Relaxed structures from a DFT study of these cases:
- an O vacancy with added H and F near the interface of amorphous Al2O3 on bixbyite In2O3(001)
- an O vacancy near the interface of amorphous Al2O3 on bixbyite In2O3(001)

They can include metastable forms and reference structures, such as a clean host or a free molecule. Learned potentials proposed many of the starting structures, and made any amorphous part.

A periodic cell (Al44FHIn48O137), relaxed in r2SCAN:
231
Lattice="10.1571 0 0 0 10.1571 0 0 0 26.5713" pbc="T T T"
O 6.489 4.027 0.127
O 1.96 4.528 0.246
O 3.879 9.473 0.351
In 2.675 7.767 0.94
In 7.875 2.694 1.113
In 0.086 4.964 1.065
In 7.598 7.755 1.134
In 0.211 9.831 1.058
In 5.288 0.577 1.248
In 2.703 2.8 1.22
In 5.34 5.435 1.246
O 9.313 1.242 2.091
O 1.194 6.44 2.136
O 6.308 9.099 2.131
O 4.196 4.04 2.227
O 4.002 6.796 2.329
O 1.716 9.171 2.408
O 3.656 1.347 2.542
O 8.738 4.139 2.476
O 6.785 6.342 2.519
O 9.069 8.661 2.464
O 6.5 1.744 2.625
O 1.367 3.64 2.669
In 7.824 0.124 3.319
In 2.65 5.251 3.309
In 0.476 7.767 3.644
In 9.972 2.681 3.672
In 5.512 7.765 3.662
In 4.909 2.683 3.759
In 2.655 0.163 3.983
In 7.786 5.23 4.051
O 1.341 1.712 4.827
O 6.434 3.687 4.824
O 9.099 6.817 4.798
O 3.997 8.732 4.753
O 8.736 1.276 4.865
O 3.648 4.147 4.904
O 1.725 6.364 4.877
O 6.783 9.197 4.853
O 6.311 6.445 5.233
O 1.242 9.119 5.205
O 4.089 1.342 5.277
O 9.201 4.037 5.255
In 0.145 0.505 6.219
In 2.675 2.714 6.222
In 7.769 2.702 6.222
In 5.212 4.908 6.237
In 0.15 5.594 6.214
In 2.666 7.788 6.21
In 7.745 7.785 6.207
In 5.219 9.971 6.204
O 6.328 1.368 7.18
O 1.256 4.058 7.203
O 4.092 6.451 7.198
O 9.173 9.129 7.172
O 3.631 9.217 7.545
O 1.704 1.292 7.579
O 9.102 1.737 7.641
O 6.79 4.129 7.555
O 8.725 6.367 7.551
O 1.331 6.829 7.64
O 6.401 8.758 7.626
O 4.014 3.675 7.671
In 7.742 0.176 8.401
In 2.672 5.258 8.427
In 9.947 7.797 8.749
In 0.483 2.716 8.762
In 5.56 2.705 8.768
In 4.851 7.808 8.754
In 2.663 0.18 9.105
In 7.766 5.244 9.086
O 6.407 6.823 9.825
O 4.002 1.746 9.918
O 9.103 3.67 9.881
O 1.315 8.772 9.884
O 8.719 9.226 9.931
O 6.775 1.282 9.951
O 1.696 4.154 9.977
O 3.615 6.401 9.968
O 6.358 4.059 10.3
O 9.195 6.444 10.322
O 4.071 9.163 10.326
O 1.234 1.383 10.352
In 5.17 0.543 11.329
In 2.665 2.722 11.328
In 7.761 2.709 11.29
In 0.128 4.897 11.312
In 5.232 5.601 11.255
In 2.654 7.837 11.307
In 7.736 7.797 11.252
In 0.101 10.017 11.307
O 4.125 4.062 12.174
O 6.288 9.127 12.205
O 9.152 1.383 12.385
O 1.218 6.453 12.374
O 8.719 4.13 12.641
O 6.812 6.357 12.577
O 6.395 1.794 12.667
O 1.333 3.678 12.747
O 4.02 6.891 12.684
O 9.074 8.775 12.655
O 1.651 9.218 12.65
O 3.58 1.366 12.8
In 7.654 0.115 13.434
In 2.724 5.28 13.405
In 5.569 7.687 13.831
In 0.388 7.768 13.845
In 4.898 2.717 13.888
In 9.944 2.779 13.919
In 2.513 0.161 14.239
In 7.876 5.322 14.168
H 4.188 9.357 14.355
O 3.809 4.232 14.823
O 8.862 7.045 14.879
O 6.84 8.95 14.911
O 0.992 1.485 15.072
O 6.711 3.497 15.108
O 8.599 1.081 15.209
O 6.088 6.098 15.215
O 5.651 1.161 15.287
O 9.385 4.273 15.325
O 2.248 6.356 15.255
O 1.121 8.999 15.414
Al 7.141 1.9 15.823
Al 7.945 8.115 15.97
Al 10.105 0.203 16.092
Al 4.613 0.018 16.21
O 3.228 1.107 16.227
Al 6.035 4.703 16.251
Al 3.092 4.967 16.303
O 1.624 3.925 16.422
F 3.671 8.573 16.415
Al 1.87 2.133 16.724
Al 0.112 4.877 16.724
Al 1.961 7.483 16.673
O 9.127 9.067 16.915
O 4.644 4.069 17.124
O 0.268 6.598 17.179
O 7.462 4.887 17.378
O 7.014 7.606 17.361
O 0.589 1.117 17.526
O 7.309 2.054 17.576
O 5.582 9.918 17.632
O 2.969 6.158 17.668
O 1.506 8.591 18.057
O 9.786 3.99 18.304
Al 9.932 8.094 18.314
Al 8.024 3.489 18.394
Al 7.563 6.325 18.4
O 2.452 2.782 18.458
Al 4.173 3.209 18.577
Al 5.847 8.315 18.614
Al 6.532 0.818 18.75
O 4.167 8.05 19.127
Al 0.752 0.695 19.256
O 5.021 1.827 19.4
Al 1.097 3.592 19.362
Al 3.449 6.273 19.419
O 6.188 6.583 19.408
O 8.904 6.931 19.416
Al 2.596 8.742 19.428
O 6.843 9.4 19.618
O 9.754 9.513 19.6
O 6.957 3.904 19.717
O 4.3 4.572 19.669
O 2.454 0.303 19.798
O 7.734 1.438 20.062
O 0.29 2.191 20.149
O 1.894 4.822 20.33
O 2.095 7.294 20.292
Al 5.957 5.294 20.603
Al 8.268 9.816 20.66
Al 3.936 1.026 20.789
Al 6.497 2.562 20.92
O 4.293 6.255 21.239
Al 8.58 6.77 21.233
Al 3.68 4.253 21.433
O 3.11 2.483 21.534
Al 9.264 2.26 21.55
Al 1.666 6.158 21.644
O 5.543 1.218 21.742
O 7.321 5.672 21.734
O 5.455 3.938 21.791
O 7.923 8.355 21.797
O 3.735 9.496 21.78
O 9.19 0.53 22.017
O 10.056 6.109 21.998
O 7.765 2.942 22.113
Al 4.001 7.724 22.203
O 0.155 3.383 22.502
Al 1.834 2.855 22.826
O 2.521 4.678 22.758
O 2.403 7.356 22.858
O 1.501 0.974 22.955
Al 6.942 4.228 23.088
Al 2.941 10.155 23.211
Al 6.964 8.285 23.336
Al 0.015 0.077 23.404
Al 9.954 4.95 23.398
Al 5.744 1.181 23.483
O 5.235 7.742 23.491
O 0.117 8.572 23.956
O 6.918 10.015 23.977
O 4.124 0.913 24.133
O 6.173 2.726 24.171
O 8.435 4.662 24.174
O 6.128 5.389 24.168
O 7.959 7.366 24.438
Al 1.76 7.706 24.535
O 1.664 3.139 24.608
O 0.846 5.88 24.561
O 2.5 9.353 24.664
O 9.499 1.052 24.787
Al 4.84 6.363 24.887
Al 2.338 4.867 25.117
O 4.123 4.59 25.326
Al 7.495 5.789 25.263
Al 7.933 0.347 25.376
O 3.143 6.815 25.435
Al 9.459 7.761 25.391
Al 0.473 2.248 25.576
Al 5.279 3.272 25.579
Al 3.237 0.473 25.754
O 6.028 6.739 26.287
O 0.883 8.072 26.327
O 8.618 9.141 26.306
O 4.229 2.01 26.436
O 1.599 1.17 26.533
O 6.951 1.167 26.521
O 8.795 6.335 26.546
O 9.595 3.222 26.56

A periodic cell (Al44FHIn48O137, charge +2), relaxed in r2SCAN:
231
Lattice="10.1571 0 0 0 10.1571 0 0 0 26.5713" pbc="T T T"
O 6.507 4.056 0.103
O 1.97 4.527 0.284
O 3.884 9.478 0.34
In 2.683 7.779 0.949
In 7.881 2.708 1.107
In 0.086 4.975 1.075
In 7.603 7.765 1.14
In 0.215 9.838 1.059
In 5.295 0.579 1.24
In 2.709 2.79 1.234
In 5.349 5.44 1.253
O 9.318 1.251 2.084
O 1.204 6.447 2.135
O 6.312 9.106 2.132
O 4.21 4.037 2.224
O 4.01 6.799 2.334
O 1.724 9.176 2.406
O 3.671 1.343 2.541
O 8.747 4.142 2.475
O 6.795 6.345 2.521
O 9.078 8.669 2.463
O 6.513 1.751 2.615
O 1.381 3.638 2.685
In 7.831 0.131 3.307
In 2.662 5.252 3.298
In 0.486 7.771 3.635
In 4.927 2.683 3.749
In 9.982 2.677 3.664
In 5.522 7.765 3.654
In 2.67 0.16 3.975
In 7.798 5.229 4.044
O 1.354 1.706 4.824
O 6.45 3.683 4.822
O 9.116 6.813 4.792
O 4.014 8.732 4.756
O 6.8 9.2 4.848
O 8.748 1.27 4.864
O 3.665 4.149 4.902
O 1.742 6.36 4.873
O 6.325 6.446 5.233
O 1.26 9.112 5.206
O 4.109 1.342 5.274
O 9.214 4.033 5.253
In 0.163 0.5 6.199
In 2.692 2.712 6.197
In 7.787 2.696 6.204
In 5.228 4.903 6.216
In 0.172 5.587 6.187
In 2.683 7.782 6.191
In 7.765 7.785 6.18
In 5.241 9.97 6.182
O 6.346 1.361 7.183
O 1.275 4.055 7.194
O 4.112 6.442 7.197
O 9.195 9.125 7.166
O 6.803 4.119 7.549
O 8.747 6.368 7.538
O 3.66 9.208 7.544
O 1.729 1.289 7.575
O 9.119 1.73 7.64
O 1.357 6.821 7.636
O 6.429 8.752 7.619
O 4.026 3.662 7.674
In 7.765 0.167 8.371
In 2.692 5.25 8.396
In 0.51 2.711 8.725
In 5.578 2.693 8.738
In 4.879 7.799 8.716
In 9.969 7.792 8.709
In 7.787 5.243 9.045
In 2.705 0.178 9.076
O 6.423 6.821 9.826
O 9.134 3.678 9.854
O 1.347 8.765 9.862
O 8.732 9.221 9.926
O 6.803 1.255 9.958
O 4.041 1.736 9.953
O 1.731 4.15 9.97
O 3.636 6.387 9.967
O 1.28 1.382 10.342
O 6.376 4.05 10.282
O 9.215 6.448 10.31
O 4.118 9.15 10.326
In 7.79 2.719 11.227
In 5.237 5.579 11.2
In 7.76 7.779 11.217
In 0.15 10 11.235
In 5.215 0.518 11.309
In 2.688 2.715 11.3
In 0.161 4.905 11.258
In 2.687 7.83 11.269
O 4.147 4.05 12.178
O 9.23 1.403 12.327
O 6.296 9.11 12.309
O 1.24 6.451 12.362
O 8.751 4.131 12.607
O 6.822 6.322 12.553
O 9.104 8.777 12.612
O 1.708 9.218 12.629
O 6.441 1.798 12.653
O 1.372 3.678 12.729
O 4.015 6.893 12.706
O 3.621 1.312 12.893
In 7.776 0.16 13.304
In 2.721 5.287 13.399
In 4.915 2.761 13.817
In 5.611 7.595 13.794
In 0.418 7.779 13.801
In 9.974 2.803 13.853
In 7.862 5.272 14.126
In 2.369 0.252 14.227
O 3.769 4.221 14.821
O 8.869 7.007 14.796
O 6.97 8.901 14.925
O 0.93 1.557 15.113
O 6.608 3.489 15.088
F 4.141 9.065 15.147
O 8.572 1.028 15.172
O 6.116 6.101 15.229
O 5.777 1.04 15.256
O 9.227 4.119 15.338
O 2.184 6.354 15.303
O 1.007 9.112 15.317
H 6.492 9.689 15.278
Al 7.191 1.949 15.786
Al 8.057 7.972 16.023
Al 10.046 0.209 16.092
O 3.185 1.184 16.207
Al 4.603 0.235 16.261
Al 6.011 4.703 16.28
Al 3.031 4.882 16.308
O 1.514 3.908 16.389
Al 10.09 4.713 16.741
Al 1.782 2.148 16.751
Al 1.647 7.105 16.836
O 9.113 9.045 16.944
O 4.597 4.064 17.133
O 0.008 6.447 17.165
O 7.447 4.825 17.399
O 7.04 7.546 17.367
O 0.551 1.079 17.547
O 7.237 2.013 17.54
O 5.499 9.84 17.609
O 2.79 5.999 17.723
O 1.427 8.433 18.014
O 9.709 3.883 18.332
O 2.387 2.799 18.445
Al 7.582 6.265 18.438
Al 9.819 8.168 18.419
Al 7.95 3.389 18.457
Al 4.12 3.196 18.598
Al 5.819 8.231 18.624
Al 6.456 0.784 18.745
O 4.091 7.948 18.958
Al 0.725 0.724 19.301
O 4.934 1.761 19.337
Al 1.053 3.604 19.391
O 6.184 6.563 19.405
Al 2.565 8.693 19.372
Al 3.3 6.172 19.478
O 8.886 6.948 19.465
O 6.798 9.377 19.595
O 9.716 9.549 19.626
O 2.424 0.256 19.735
O 6.875 3.898 19.723
O 4.249 4.535 19.704
O 7.67 1.448 19.999
O 0.283 2.202 20.204
O 1.833 4.9 20.264
O 2.064 7.324 20.33
Al 5.925 5.314 20.634
Al 8.204 9.84 20.685
Al 3.92 0.997 20.784
Al 6.505 2.571 20.95
O 4.28 6.271 21.223
Al 8.563 6.787 21.293
O 3.097 2.466 21.516
Al 3.711 4.211 21.477
Al 9.305 2.28 21.642
O 5.542 1.222 21.722
O 7.306 5.672 21.735
Al 1.644 6.164 21.689
O 5.458 3.938 21.818
O 7.882 8.376 21.806
O 3.719 9.499 21.759
O 9.154 0.543 22.024
O 10.038 6.115 22.036
O 7.782 2.96 22.105
Al 3.986 7.724 22.22
O 0.171 3.405 22.551
O 2.508 4.673 22.705
O 1.478 0.974 22.931
Al 1.844 2.855 22.854
O 2.398 7.355 22.882
Al 6.943 4.234 23.116
Al 2.92 10.155 23.204
Al -0.001 0.071 23.411
Al 9.948 4.962 23.448
Al 6.941 8.297 23.367
Al 5.728 1.185 23.483
O 5.216 7.755 23.499
O 0.106 8.567 23.952
O 6.904 10.03 23.982
O 4.101 0.931 24.106
O 6.168 2.734 24.158
O 8.422 4.662 24.194
O 6.12 5.407 24.165
O 7.951 7.366 24.441
O 1.693 3.142 24.626
O 0.866 5.869 24.578
Al 1.754 7.713 24.564
O 2.489 9.364 24.662
O 9.498 1.066 24.78
Al 4.833 6.369 24.904
Al 2.343 4.877 25.176
O 4.123 4.596 25.32
Al 7.477 5.787 25.291
Al 7.93 0.367 25.379
Al 9.443 7.777 25.402
O 3.139 6.819 25.459
Al 0.481 2.254 25.586
Al 5.282 3.277 25.581
Al 3.234 0.483 25.753
O 6.024 6.748 26.293
O 0.879 8.077 26.323
O 8.611 9.159 26.306
O 4.23 2.015 26.427
O 1.6 1.171 26.537
O 6.943 1.196 26.51
O 9.602 3.24 26.554
O 8.794 6.347 26.551

A periodic cell (Al44FHIn48O137, charge +2), relaxed in r2SCAN:
231
Lattice="10.1571 0 0 0 10.1571 0 0 0 26.5713" pbc="T T T"
O 6.513 4.059 0.103
O 1.969 4.537 0.281
O 3.883 9.479 0.34
In 2.683 7.777 0.942
In 7.882 2.71 1.104
In 0.084 4.981 1.061
In 7.599 7.763 1.135
In 0.216 9.835 1.054
In 5.294 0.579 1.238
In 2.709 2.795 1.224
In 5.339 5.441 1.237
O 9.32 1.249 2.082
O 1.203 6.445 2.133
O 6.311 9.106 2.132
O 4.213 4.037 2.223
O 4.009 6.799 2.331
O 1.725 9.174 2.406
O 3.673 1.345 2.54
O 8.755 4.14 2.472
O 6.792 6.339 2.514
O 9.077 8.665 2.462
O 6.517 1.75 2.617
O 1.389 3.633 2.685
In 7.834 0.129 3.3
In 2.665 5.249 3.289
In 0.491 7.77 3.628
In 5.526 7.758 3.647
In 4.931 2.682 3.741
In 9.989 2.671 3.655
In 2.678 0.155 3.967
In 7.803 5.225 4.034
O 1.363 1.7 4.823
O 6.458 3.677 4.821
O 9.125 6.806 4.787
O 4.024 8.729 4.752
O 6.81 9.195 4.846
O 8.758 1.262 4.862
O 3.672 4.146 4.903
O 1.751 6.355 4.868
O 9.222 4.026 5.247
O 6.336 6.44 5.23
O 1.271 9.106 5.204
O 4.121 1.337 5.271
In 0.175 0.494 6.191
In 2.706 2.703 6.19
In 7.799 2.689 6.196
In 5.241 4.894 6.21
In 0.184 5.577 6.175
In 2.696 7.776 6.181
In 7.776 7.777 6.171
In 5.254 9.966 6.173
O 6.359 1.354 7.184
O 1.286 4.044 7.189
O 4.127 6.434 7.188
O 9.209 9.118 7.162
O 6.819 4.111 7.549
O 8.763 6.358 7.534
O 3.676 9.199 7.54
O 1.746 1.28 7.574
O 9.133 1.724 7.637
O 1.374 6.808 7.627
O 6.447 8.748 7.614
O 4.043 3.651 7.676
In 7.782 0.159 8.361
In 2.705 5.238 8.38
In 0.528 2.7 8.718
In 5.602 2.687 8.737
In 4.899 7.79 8.701
In 9.988 7.78 8.694
In 7.814 5.226 9.041
In 2.723 0.168 9.071
O 6.447 6.813 9.815
O 1.361 8.757 9.845
O 9.157 3.658 9.862
O 3.657 6.372 9.947
O 8.75 9.208 9.919
O 6.836 1.246 9.96
O 4.066 1.725 9.955
O 1.749 4.142 9.967
O 1.296 1.369 10.344
O 6.411 4.03 10.289
O 9.244 6.432 10.304
O 4.142 9.138 10.325
In 7.834 2.698 11.246
In 5.26 5.568 11.169
In 2.699 7.802 11.236
In 7.795 7.766 11.205
In 0.147 9.99 11.225
In 5.255 0.506 11.295
In 2.705 2.708 11.288
In 0.178 4.883 11.264
O 4.161 4.057 12.156
O 6.337 9.1 12.305
O 9.268 1.376 12.376
O 1.249 6.436 12.364
O 6.867 6.278 12.522
O 8.802 4.105 12.632
O 9.107 8.772 12.629
O 1.708 9.176 12.579
O 6.475 1.784 12.657
O 1.402 3.656 12.732
O 4.04 6.882 12.681
O 3.66 1.316 12.892
In 7.782 0.141 13.376
In 2.731 5.294 13.398
In 5.677 7.563 13.725
In 4.963 2.831 13.768
In 0.426 7.761 13.811
In 10.046 2.775 13.903
In 2.389 0.208 14.117
In 7.908 5.268 14.133
O 3.744 4.214 14.816
O 8.847 7.044 14.786
O 6.803 8.969 15.021
O 6.646 3.621 15.053
F 4.112 9.193 15.052
O 8.651 1.127 15.17
O 1.175 1.583 15.186
O 6.148 6.183 15.236
O 5.717 1.304 15.267
O 2.196 6.417 15.3
O 1.026 9.166 15.264
O 9.255 4.088 15.37
Al 7.249 2.091 15.762
Al 5.512 9.864 15.866
Al 8.002 8.016 15.998
Al 10.111 0.232 16.118
H 4.207 1.876 16.181
Al 6.044 4.801 16.305
Al 3.054 4.943 16.315
O 1.513 3.994 16.43
Al 10.068 4.737 16.792
O 3.539 1.827 16.875
Al 1.8 2.275 16.878
Al 1.633 7.116 16.86
O 9.115 9.079 16.896
O 4.618 4.244 17.144
O 10.143 6.478 17.163
O 7.49 4.843 17.402
O 7.082 7.555 17.398
O 7.238 2.054 17.513
O 0.585 1.111 17.562
O 5.621 9.802 17.553
O 2.764 6.042 17.739
O 1.405 8.469 18
O 9.685 3.922 18.387
Al 9.796 8.209 18.411
Al 4.045 3.109 18.462
Al 7.942 3.38 18.498
Al 7.609 6.266 18.464
O 2.256 2.889 18.587
Al 6.434 0.805 18.726
Al 5.84 8.235 18.657
O 4.105 7.982 18.947
Al 0.726 0.77 19.332
Al 2.57 8.714 19.349
O 4.945 1.773 19.362
O 6.193 6.57 19.409
Al 0.976 3.664 19.503
Al 3.304 6.162 19.481
O 8.899 6.977 19.483
O 6.758 9.413 19.64
O 9.691 9.594 19.611
O 2.414 0.271 19.744
O 6.866 3.935 19.728
O 4.202 4.481 19.662
O 7.659 1.492 19.956
O 0.228 2.22 20.253
O 1.812 4.939 20.34
O 2.075 7.353 20.326
Al 5.901 5.309 20.621
Al 8.184 9.868 20.688
Al 3.923 1.006 20.785
Al 6.465 2.582 20.926
O 4.272 6.273 21.19
Al 8.548 6.801 21.306
Al 3.674 4.192 21.438
O 3.079 2.45 21.539
O 5.543 1.223 21.73
Al 9.28 2.292 21.69
O 7.285 5.685 21.736
Al 1.635 6.201 21.7
O 5.429 3.943 21.808
O 7.875 8.392 21.811
O 3.716 9.507 21.762
O 9.12 0.553 22.043
O 7.75 2.971 22.094
O 10.026 6.134 22.05
Al 3.982 7.73 22.196
O 0.164 3.415 22.582
O 2.527 4.667 22.739
O 1.459 0.973 22.941
Al 1.846 2.859 22.874
O 2.401 7.365 22.885
Al 6.919 4.245 23.102
Al 2.911 0.004 23.201
Al 10.143 0.068 23.415
Al 6.929 8.304 23.365
Al 5.72 1.192 23.485
Al 9.935 4.978 23.455
O 5.207 7.754 23.486
O 0.101 8.565 23.953
O 6.891 10.031 23.992
O 4.092 0.935 24.11
O 6.159 2.74 24.159
O 8.406 4.668 24.188
O 6.105 5.41 24.166
O 7.941 7.37 24.439
O 1.702 3.129 24.645
O 0.861 5.873 24.584
Al 1.752 7.72 24.566
O 2.481 9.37 24.663
O 9.49 1.063 24.787
Al 4.826 6.381 24.898
Al 2.345 4.871 25.163
Al 7.466 5.789 25.285
Al 7.921 0.364 25.383
O 4.127 4.608 25.357
Al 9.437 7.775 25.399
O 3.136 6.829 25.456
Al 0.478 2.247 25.589
Al 5.283 3.282 25.584
Al 3.232 0.484 25.75
O 6.021 6.758 26.29
O 0.873 8.079 26.326
O 8.605 9.157 26.308
O 4.232 2.016 26.43
O 1.597 1.168 26.545
O 6.942 1.198 26.516
O 8.789 6.346 26.546
O 9.602 3.24 26.553

A periodic cell (Al44FHIn48O137), relaxed in r2SCAN:
231
Lattice="10.1571 0 0 0 10.1571 0 0 0 26.5713" pbc="T T T"
O 6.507 4.07 0.077
O 1.958 4.511 0.262
O 3.884 9.477 0.32
In 2.678 7.779 0.952
In 7.876 2.709 1.104
In 0.087 4.966 1.088
In 7.609 7.765 1.145
In 0.212 9.84 1.06
In 5.291 0.576 1.238
In 2.707 2.791 1.238
In 5.357 5.445 1.262
O 9.314 1.254 2.062
O 1.209 6.451 2.117
O 6.312 9.105 2.116
O 4.213 4.032 2.205
O 4.013 6.798 2.321
O 9.083 8.671 2.448
O 1.728 9.179 2.386
O 3.668 1.341 2.524
O 8.739 4.142 2.46
O 6.804 6.345 2.51
O 6.51 1.752 2.595
O 1.369 3.649 2.667
In 7.83 0.132 3.311
In 2.668 5.253 3.307
In 0.488 7.768 3.639
In 9.983 2.675 3.67
In 5.527 7.765 3.663
In 4.928 2.681 3.751
In 2.674 0.157 3.978
In 7.8 5.226 4.05
O 4.01 8.731 4.738
O 8.754 1.268 4.848
O 1.361 1.704 4.806
O 6.456 3.678 4.807
O 9.116 6.811 4.774
O 6.801 9.195 4.835
O 3.668 4.142 4.886
O 1.739 6.36 4.86
O 9.22 4.029 5.236
O 6.328 6.44 5.218
O 1.26 9.111 5.187
O 4.114 1.337 5.257
In 0.168 0.494 6.204
In 2.697 2.704 6.204
In 7.789 2.692 6.21
In 5.232 4.899 6.223
In 0.173 5.582 6.196
In 2.687 7.78 6.195
In 7.771 7.779 6.188
In 5.243 9.969 6.191
O 6.352 1.356 7.178
O 1.278 4.046 7.186
O 4.114 6.439 7.179
O 9.203 9.117 7.163
O 6.807 4.115 7.538
O 8.754 6.357 7.525
O 3.663 9.206 7.531
O 1.734 1.278 7.562
O 9.123 1.724 7.625
O 1.363 6.818 7.627
O 6.435 8.747 7.607
O 4.032 3.655 7.661
In 7.774 0.159 8.383
In 2.694 5.24 8.402
In 0.513 2.698 8.731
In 5.578 2.68 8.746
In 4.886 7.791 8.716
In 9.983 7.787 8.72
In 7.8 5.227 9.045
In 2.707 0.168 9.081
O 6.439 6.808 9.812
O 4.042 1.721 9.949
O 9.137 3.661 9.856
O 3.642 6.379 9.95
O 1.353 8.764 9.886
O 8.749 9.217 9.936
O 6.808 1.24 9.964
O 1.737 4.131 9.975
O 1.272 1.368 10.341
O 6.39 4.023 10.281
O 9.226 6.437 10.298
O 4.129 9.134 10.323
In 7.808 2.691 11.243
In 5.244 5.559 11.168
In 7.78 7.768 11.212
In 5.225 0.5 11.316
In 2.684 2.682 11.308
In 0.168 4.893 11.258
In 2.691 7.824 11.274
In 0.153 9.995 11.274
O 4.146 4.04 12.161
O 1.238 6.443 12.348
O 6.316 9.083 12.316
O 9.231 1.376 12.377
O 6.855 6.268 12.534
O 8.782 4.109 12.623
O 6.462 1.776 12.683
O 4.029 6.868 12.677
O 9.103 8.763 12.66
O 1.712 9.206 12.704
O 1.398 3.652 12.765
O 3.646 1.306 12.91
In 7.757 0.126 13.374
In 2.728 5.282 13.366
In 5.652 7.545 13.733
In 4.94 2.809 13.769
In 0.432 7.755 13.814
In 9.997 2.773 13.866
In 7.905 5.274 14.13
In 2.456 0.221 14.28
O 3.848 4.326 14.832
O 8.851 7.036 14.831
O 6.782 8.943 15.045
O 6.659 3.564 15.072
F 4.143 8.997 15.109
O 8.556 1.022 15.228
O 0.93 1.469 15.151
O 5.664 1.268 15.333
O 6.153 6.165 15.266
O 2.125 6.358 15.256
O 9.274 4.13 15.365
O 1.11 8.972 15.478
Al 7.203 2.022 15.783
Al 5.483 9.808 15.885
Al 7.967 8 16.003
Al 10.062 0.171 16.125
O 3.198 1.3 16.196
H 4.105 1.642 16.158
Al 5.977 4.735 16.248
Al 3.015 4.971 16.282
O 1.536 3.94 16.403
Al 10.129 4.787 16.741
Al 1.625 7.312 16.704
Al 1.747 2.186 16.768
O 9.083 9.037 16.943
O 4.588 4.071 17.136
O 0.045 6.517 17.19
O 7.416 4.849 17.401
O 7.034 7.566 17.416
O 0.553 1.082 17.57
O 7.25 2.041 17.55
O 5.591 9.808 17.586
O 2.808 6.131 17.658
O 1.41 8.496 18.063
O 9.71 3.929 18.327
Al 7.946 3.434 18.433
Al 7.561 6.268 18.449
Al 9.814 8.132 18.404
O 2.373 2.81 18.462
Al 4.108 3.205 18.589
Al 6.456 0.799 18.733
Al 5.827 8.245 18.671
O 4.102 7.987 19.007
Al 0.705 0.704 19.31
O 4.933 1.773 19.338
Al 1.034 3.61 19.389
Al 3.278 6.2 19.432
O 6.181 6.578 19.44
Al 2.564 8.719 19.386
O 8.874 6.931 19.477
O 9.681 9.536 19.629
O 6.88 3.909 19.727
O 4.234 4.558 19.685
O 6.747 9.407 19.66
O 2.408 0.276 19.773
O 7.668 1.451 20.014
O 0.262 2.202 20.192
O 1.817 4.92 20.239
O 2.067 7.338 20.336
Al 5.913 5.315 20.639
Al 8.188 9.84 20.693
Al 3.908 1.01 20.78
Al 6.488 2.572 20.937
O 4.266 6.259 21.237
Al 8.551 6.782 21.293
O 3.085 2.486 21.505
Al 3.693 4.239 21.459
Al 9.272 2.277 21.616
O 5.522 1.233 21.724
O 7.296 5.666 21.745
Al 1.634 6.173 21.677
O 5.438 3.938 21.805
O 7.877 8.369 21.814
O 3.716 9.5 21.762
O 9.143 0.544 22.026
O 10.029 6.114 22.032
O 7.758 2.956 22.107
Al 3.972 7.724 22.212
O 0.147 3.402 22.527
O 2.476 4.682 22.682
Al 1.824 2.859 22.829
O 1.473 0.974 22.917
O 2.385 7.362 22.88
Al 6.933 4.234 23.111
Al 2.913 10.155 23.199
Al 10.151 0.075 23.407
Al 9.939 4.957 23.439
Al 6.93 8.294 23.368
Al 5.72 1.188 23.479
O 5.205 7.757 23.493
O 0.092 8.57 23.942
O 6.896 10.031 23.974
O 4.093 0.93 24.101
O 6.155 2.738 24.15
O 8.413 4.66 24.187
O 6.112 5.408 24.156
O 7.94 7.36 24.436
O 1.672 3.147 24.598
O 0.854 5.868 24.566
Al 1.743 7.716 24.564
O 2.475 9.369 24.656
O 9.493 1.071 24.772
Al 4.822 6.363 24.898
Al 2.329 4.877 25.163
O 4.106 4.589 25.281
Al 7.463 5.778 25.296
Al 7.925 0.369 25.373
O 3.128 6.815 25.446
Al 9.432 7.773 25.396
Al 0.476 2.26 25.58
Al 5.272 3.282 25.574
Al 3.228 0.489 25.748
O 6.01 6.745 26.281
O 0.872 8.072 26.305
O 8.603 9.159 26.292
O 4.225 2.019 26.414
O 1.599 1.177 26.518
O 6.933 1.206 26.489
O 9.591 3.246 26.537
O 8.787 6.346 26.542
